Relaxed structures from a DFT study of a free-standing 4.05 nm thick (110) film of NiAl (Pm-3m); 20 atomic layers

They can include metastable forms, forms that only their symmetry keeps from distorting, and reference structures, such as a clean host or a free molecule. Many lattices were held, and may come from another functional.

A film (20 Al and 20 Ni atoms), relaxed in PBEsol:
40
Lattice="2.8616 0 0 0 4.0469 0 0 0 53.4" pbc="T T F"
Al 1.431 0 7.388
Ni 0 2.023 7.576
Ni 0 0 9.513
Al 1.431 2.023 9.491
Al 1.431 0 11.527
Ni 0 2.023 11.505
Ni 0 0 13.548
Al 1.431 2.023 13.542
Al 1.431 0 15.57
Ni 0 2.023 15.571
Ni 0 0 17.592
Al 1.431 2.023 17.595
Al 1.431 0 19.617
Ni 0 2.023 19.62
Ni 0 0 21.641
Al 1.431 2.023 21.641
Al 1.431 0 23.665
Ni 0 2.023 23.664
Ni 0 0 25.687
Al 1.431 2.023 25.688
Al 1.431 0 27.712
Ni 0 2.023 27.713
Ni 0 0 29.736
Al 1.431 2.023 29.735
Al 1.431 0 31.759
Ni 0 2.023 31.759
Ni 0 0 33.78
Al 1.431 2.023 33.783
Al 1.431 0 35.805
Ni 0 2.023 35.808
Ni 0 0 37.829
Al 1.431 2.023 37.83
Al 1.431 0 39.858
Ni 0 2.023 39.852
Ni 0 0 41.895
Al 1.431 2.023 41.873
Al 1.431 0 43.909
Ni 0 2.023 43.887
Ni 0 0 45.824
Al 1.431 2.023 46.012

A film (20 Al and 20 Ni atoms), relaxed in r2SCAN:
40
Lattice="2.8616 0 0 0 4.0469 0 0 0 53.4" pbc="T T F"
Al 1.431 0 7.397
Ni 0 2.023 7.569
Ni 0 0 9.513
Al 1.431 2.023 9.486
Al 1.431 0 11.523
Ni 0 2.023 11.507
Ni 0 0 13.543
Al 1.431 2.023 13.544
Al 1.431 0 15.568
Ni 0 2.023 15.575
Ni 0 0 17.591
Al 1.431 2.023 17.594
Al 1.431 0 19.617
Ni 0 2.023 19.615
Ni 0 0 21.643
Al 1.431 2.023 21.641
Al 1.431 0 23.665
Ni 0 2.023 23.664
Ni 0 0 25.688
Al 1.431 2.023 25.688
Al 1.431 0 27.712
Ni 0 2.023 27.712
Ni 0 0 29.736
Al 1.431 2.023 29.735
Al 1.431 0 31.759
Ni 0 2.023 31.757
Ni 0 0 33.785
Al 1.431 2.023 33.783
Al 1.431 0 35.806
Ni 0 2.023 35.809
Ni 0 0 37.825
Al 1.431 2.023 37.832
Al 1.431 0 39.856
Ni 0 2.023 39.857
Ni 0 0 41.893
Al 1.431 2.023 41.877
Al 1.431 0 43.914
Ni 0 2.023 43.887
Ni 0 0 45.831
Al 1.431 2.023 46.003
